Relaxed surfaces of Ba2LaYPd4 (Pm)

Miller indices refer to the conventional cell with roughly a = 7.8 Å, b = 4.7 Å, c = 6.0 Å, beta = 90.3°. A slab's termination, or an adsorbate's site, needn't be the most stable one. Unless it was free, the lattice is the bulk crystal's, which may come from another functional.

A (100) slab (4 Ba, 2 La, 8 Pd and 2 Y atoms), relaxed in r2SCAN with the first 6 atoms held:
16
Lattice="4.647 0 0 0 5.9336 0 0 0 30.4983" pbc="T T F"
Pd 2.324 2 12.554
Pd 0 3.691 13.222
Ba 0 0.776 14.702
Ba 2.324 3.716 15.796
Pd 2.324 0.827 17.314
Pd 0 4.963 17.801
Ba 2.324 3.891 7.97
Pd 2.324 0.906 9.519
Pd 0 5.005 9.843
Y 0 2.099 10.743
La 2.324 5.01 11.782
Y 0 2.001 18.67
La 2.324 4.923 19.693
Pd 2.324 1.896 20.516
Pd 0 3.649 21.022
Ba 0 0.845 22.517

A (001) slab (6 Ba, 3 La, 12 Pd and 3 Y atoms), relaxed in r2SCAN with the first 8 atoms held:
24
Lattice="4.647 0 0 0 7.8968 0 0 0 31.883" pbc="T T F"
Ba 0 6.514 13.833
Pd 2.324 3.903 13.91
Pd 2.324 0.776 15.037
Y 0 2.564 15.1
Pd 0 0.125 16.735
Ba 2.324 5.447 16.784
La 2.324 1.587 18.033
Pd 0 3.455 18.05
Ba 0 6.596 7.743
Pd 2.324 3.93 8.248
Pd 2.324 0.89 9.156
Y 0 2.601 9.284
Pd 0 0.061 10.721
Ba 2.324 5.477 10.864
La 2.324 1.536 12.079
Pd 0 3.427 12.163
Pd 2.324 4.01 19.875
Ba 0 6.517 19.858
Y 0 2.622 20.938
Pd 2.324 0.804 20.987
Pd 0 0.251 22.685
Ba 2.324 5.569 23.079
Pd 0 3.34 23.645
La 2.324 1.596 23.832

A (110) slab (6 Ba, 3 La, 12 Pd and 3 Y atoms), relaxed in r2SCAN with the first 8 atoms held:
24
Lattice="5.9336 0 0 -0.0754 9.1624 0 0 0 27.1564" pbc="T T F"
Pd 5.038 1.562 11.905
Y 2.079 2.306 12.343
Ba 3.716 7.818 12.891
Pd 3.691 4.421 13.588
Pd 0.827 9.126 13.66
Ba 0.776 5.696 14.338
La 5.004 1.993 14.854
Pd 2 2.667 15.251
Pd 4.949 4.565 8.305
Ba 3.958 1.3 8.59
Y 1.986 4.693 8.652
Pd 3.701 6.764 9.598
Pd 0.937 2.323 9.693
Ba 0.753 8.129 10.204
La 5.02 4.372 10.995
Pd 2.007 5.133 11.364
Pd 4.923 8.295 15.867
Y 1.987 9.093 16.23
Ba 3.689 5.327 16.927
Pd 3.754 1.972 17.58
Pd 0.827 6.756 17.599
Ba 0.92 3.088 18.627
La 4.858 8.726 18.646
Pd 1.864 9.044 18.933

A (210) slab (8 Ba, 4 La, 16 Pd and 4 Y atoms), relaxed in r2SCAN with the first 16 atoms held:
32
Lattice="5.9336 0 0 -0.0754 12.1957 0 0 0 26.4403" pbc="T T F"
Pd 3.691 8.634 10.909
La 5.004 5.924 11.308
Pd 5.038 2.944 11.39
Ba 3.716 12.071 11.366
Pd 2 6.431 11.905
Y 2.079 3.503 12.047
Ba 0.776 9.592 12.037
Pd 0.903 0.858 12.523
Pd 3.691 5.092 13.918
La 5.004 2.382 14.317
Ba 3.716 8.53 14.375
Pd 4.963 11.598 14.398
Pd 2 2.889 14.913
Ba 0.776 6.05 15.045
Y 2.004 12.157 15.056
Pd 0.827 9.512 15.531
Ba 3.839 3.577 8.225
Pd 3.715 11.972 8.28
La 4.918 9.414 8.354
Pd 4.97 6.541 8.517
Ba 0.808 0.899 8.987
Pd 1.867 9.913 9.03
Y 2.016 7.035 9.137
Pd 0.89 4.374 9.516
Pd 3.72 1.566 16.907
La 4.897 11.036 17.316
Pd 4.84 8.155 17.369
Ba 3.714 5.06 17.47
Pd 1.928 11.503 17.791
Y 1.94 8.637 17.906
Pd 0.766 6.08 18.095
Ba 0.877 2.349 18.182

A (11-1) slab (8 Ba, 4 La, 16 Pd and 4 Y atoms), relaxed in r2SCAN with the first 13 atoms held:
32
Lattice="7.5367 0 0 -2.9246 8.6834 0 0 0 28.6557" pbc="T T F"
La 2.566 0.716 12.095
Pd 0.1 2.459 12.419
Y 3.443 8.497 12.536
Ba -1.313 5.567 13.026
Pd 4.873 2.179 13.412
Ba 2.476 4.579 13.496
Pd 1.084 7.728 14.102
Pd -1.764 8.471 14.554
La -0.299 2.237 15.422
Pd 4.771 3.981 15.746
Y 3.503 1.335 15.863
Ba 3.359 7.089 16.353
Pd 2.008 3.701 16.739
Pd 4.109 5.634 8.218
La 2.558 7.935 8.888
Ba 1.509 3.916 9.209
Pd 2.943 0.917 9.257
Y -1.396 7.109 9.428
Pd 0.151 0.785 10.099
Ba 5.265 3.043 10.147
Pd 3.843 6.129 10.926
Pd 1.032 6.869 11.117
Ba -0.393 6.164 16.787
Pd 1.183 0.595 17.543
Pd 5.771 1.303 17.812
La 4.379 3.827 18.725
Pd 1.928 5.573 18.997
Y 0.489 2.949 19.052
Pd -0.877 5.377 19.728
Ba 0.535 8.607 19.796
Ba 4.242 7.641 20.21
Pd 5.851 1.998 20.507

A (112) slab (10 Ba, 5 La, 20 Pd and 5 Y atoms), relaxed in r2SCAN with the first 11 atoms held:
40
Lattice="9.1627 0 0 4.4978 9.9913 0 0 0 26.3965" pbc="T T F"
Y 2.24 0.61 11.191
Ba 5.641 2.972 11.361
La 8.757 7.646 12.657
Ba 7.739 0.044 12.868
Pd 2.602 2.987 12.869
Pd 4.342 0.634 13.242
Pd 5.969 8.485 13.297
Pd 6.713 5.603 13.399
Y 9.045 3.832 13.57
Ba 3.284 6.194 13.74
La 1.902 0.877 15.035
La 3.87 1.537 7.972
Ba 7.782 3.855 7.971
Pd 11.775 6.358 8.395
Ba 12.522 9.555 8.516
Pd 4.447 4.192 8.567
Pd 6.872 9.185 8.746
Pd 1.207 1.792 8.803
Y 9.213 7.492 9.06
La 11.071 4.37 10.261
Ba 5.475 6.793 10.317
Pd 9.467 9.925 10.39
Pd 8.309 5.288 10.855
Pd 8.931 2.417 11.035
Pd 11.272 7.502 10.95
Ba 5.288 3.261 15.175
Pd 9.347 6.172 15.243
Pd 8.318 1.781 15.569
Pd 4.2 8.684 15.713
Pd 1.942 3.809 15.804
Y 6.558 7.003 15.975
Ba 10.033 9.349 16.224
La 8.614 4.185 17.417
Pd 7.016 9.412 17.567
Pd 6.701 2.044 17.828
Pd 5.828 4.82 17.78
Ba 2.925 6.283 17.76
Y 8.999 0.287 17.914
Pd 8.581 7.051 17.869
Ba 3.643 2.125 18.791

A (10-1) slab (6 Ba, 3 La, 12 Pd and 3 Y atoms), relaxed in r2SCAN with the first 10 atoms held:
24
Lattice="4.647 0 0 0 9.8322 0 0 0 29.7199" pbc="T T F"
Ba 0 4.627 12.289
La 2.324 7.997 12.665
Pd 0 9.476 13.805
Ba 2.324 1.996 13.999
Pd 2.324 5.622 14.552
Pd 0 4.078 15.512
Pd 2.324 8.796 15.54
Y 0 7.01 15.68
Ba 0 1.092 17.055
La 2.324 4.461 17.431
La 2.324 1.573 8.216
Ba 2.324 5.782 8.965
Pd 0 3.015 9.198
Pd 2.324 9.129 9.875
Pd 0 7.551 10.636
Pd 2.324 2.591 10.831
Y 0 0.671 10.981
Pd 0 5.897 18.628
Ba 2.324 8.332 18.805
Pd 2.324 2.033 19.286
Pd 0 0.492 20.077
Y 0 3.367 20.344
Pd 2.324 5.222 20.367
Ba 0 7.08 21.741

A (010) slab (6 Ba, 3 La, 12 Pd and 3 Y atoms), relaxed in r2SCAN with the first 8 atoms held:
24
Lattice="5.9336 0 0 -0.0754 7.8965 0 0 0 27.4176" pbc="T T F"
Ba 0.851 1.448 12.547
Pd 5.038 4.547 12.547
Y 2.079 5.41 12.547
Pd 3.691 7.865 12.547
Ba 3.792 2.542 14.871
Pd 0.903 4.06 14.871
La 5.004 6.414 14.871
Pd 2 7.197 14.871
Ba 0.754 1.344 7.548
Pd 5.063 4.973 8.004
Pd 3.816 7.614 8.004
Y 2.054 5.458 8.235
Ba 3.793 2.509 10.106
Pd 0.856 3.921 10.198
Pd 2.022 7.369 10.245
La 5.068 6.46 10.333
Y 2.111 5.376 17.098
Pd 5.003 4.451 17.219
Pd 3.774 0.036 17.268
Ba 0.838 1.478 17.283
La 4.993 6.358 19.299
Pd 0.969 4.245 19.396
Pd 2.025 6.924 19.399
Ba 3.639 2.543 19.823

A (10-2) slab (8 Ba, 4 La, 16 Pd and 4 Y atoms), relaxed in r2SCAN with the first 16 atoms held:
32
Lattice="4.647 0 0 0 16.8184 0 0 0 25.5159" pbc="T T F"
Pd 2.324 3.267 10.734
Pd 2.324 16.762 10.686
La 2.324 9.075 10.99
Ba 2.324 13.127 11.183
Y 0 1.594 11.375
Ba 0 5.737 11.583
Pd 0 10.816 11.664
Pd 0 15.553 12.044
Pd 2.324 7.332 13.472
Pd 2.324 10.656 13.52
La 2.324 16.464 13.775
Ba 2.324 3.698 13.969
Y 0 8.983 14.161
Pd 0 1.387 14.45
Ba 0 13.126 14.369
Pd 0 6.124 14.83
Ba 2.324 5.961 8.059
Pd 2.324 9.383 8.182
Pd 2.324 12.511 8.22
La 2.324 1.839 8.378
Ba 0 15.061 8.615
Y 0 10.899 8.703
Pd 0 3.439 9.045
Pd 0 8.007 9.241
Pd 2.324 14.708 16.181
Pd 2.324 1.224 16.318
La 2.324 7.061 16.406
Y 0 16.32 16.827
Pd 0 8.854 16.919
Ba 2.324 11.237 17.236
Ba 0 3.349 17.294
Pd 0 13.584 17.311

A (102) slab (8 Ba, 4 La, 16 Pd and 4 Y atoms), relaxed in r2SCAN with the first 16 atoms held:
32
Lattice="4.647 0 0 0 16.9244 0 0 0 25.6725" pbc="T T F"
Pd 0 10.913 10.668
Pd 0 14.492 10.733
Y 0 5.228 11.051
Ba 0 1.088 11.248
La 2.324 12.738 11.372
Pd 2.324 3.532 11.619
Ba 2.324 8.519 11.618
Pd 2.324 15.594 12.236
Pd 0 3.517 13.437
Pd 0 7.097 13.501
Y 0 14.757 13.819
Ba 0 10.617 14.017
La 2.324 5.342 14.14
Ba 2.324 1.124 14.386
Pd 2.324 13.061 14.388
Pd 2.324 8.198 15.004
Ba 0 8.437 8.172
Pd 0 1.49 8.253
Pd 0 5.135 8.291
Y 0 12.51 8.486
La 2.324 3.38 8.586
Ba 2.324 15.997 8.65
Pd 2.324 10.953 8.973
Pd 2.324 6.238 9.476
Pd 0 16.556 16.146
Pd 0 13.043 16.215
Y 0 7.316 16.393
Pd 2.324 5.647 16.948
La 2.324 14.889 16.903
Pd 2.324 0.737 17.349
Ba 0 3.147 17.292
Ba 2.324 10.857 17.254

A (111) slab (8 Ba, 4 La, 16 Pd and 4 Y atoms), relaxed in r2SCAN with the first 13 atoms held:
32
Lattice="7.5367 0 0 2.806 8.7225 0 0 0 28.6198" pbc="T T F"
Y 3.443 1.245 12.153
La 7.178 2.165 12.556
Pd 3.89 8.276 12.579
Ba 2.417 5.148 13.097
Pd 8.578 8.411 13.438
Ba 6.165 6.146 13.547
Pd 4.712 3.045 14.096
Pd 1.948 2.106 14.524
Y 3.384 8.413 15.465
La 4.313 0.611 15.868
Pd 8.562 6.722 15.891
Ba 7.088 3.594 16.409
Pd 5.713 6.857 16.75
Pd 7.805 4.961 8.194
Y 6.344 2.725 9.084
Ba 5.328 6.773 9.243
La 2.39 3.471 9.265
Pd 3.985 1.054 9.42
Pd 1.105 1.113 10.166
Ba 9.026 7.653 10.201
Pd 7.543 4.626 10.918
Pd 4.735 3.734 11.157
Ba 3.297 4.528 16.809
Pd 1.873 1.457 17.543
Pd 6.604 0.588 17.774
Y 8.123 6.813 18.698
Pd 5.728 5.056 19.01
La 4.2 7.697 19.156
Pd 2.817 5.278 19.744
Ba 4.277 2.055 19.821
Ba 7.955 3.118 20.253
Pd 9.423 8.685 20.455

A (211) slab (8 Ba, 4 La, 16 Pd and 4 Y atoms), relaxed in r2SCAN with the first 16 atoms held:
32
Lattice="7.5367 0 0 -1.8655 10.7971 0 0 0 25.1532" pbc="T T F"
Ba 3.476 9.003 10.576
Pd 5.771 6.695 10.881
Pd 6.815 1.342 11.042
Pd 3.007 5.67 11.001
Y 1.637 3.082 11.156
Ba -0.313 9.815 11.311
La 5.372 3.834 11.822
Pd 3.966 1.207 11.902
Ba 0.611 6.508 13.251
Pd 2.906 4.2 13.557
Pd 0.142 3.175 13.677
Pd 2.084 9.644 13.718
Y 6.309 0.587 13.832
Ba 4.358 7.319 13.986
La 2.507 1.339 14.498
Pd -0.764 9.509 14.578
Ba 0.649 0.78 7.797
Pd 2.196 3.83 8.526
Pd 6.028 8.086 8.53
Pd 0.953 9.434 8.547
Y 4.602 5.531 8.628
Ba 4.4 1.579 8.685
La 0.675 6.329 9.039
Pd 6.862 3.707 9.213
Pd 0.02 1.733 16.122
Ba 5.285 3.915 16.092
Pd 4.897 0.55 16.276
Pd -0.752 7.185 16.265
Y 1.643 8.853 16.33
Ba 1.457 4.87 16.798
Pd 3.933 7.215 16.977
La 5.335 9.726 17.082
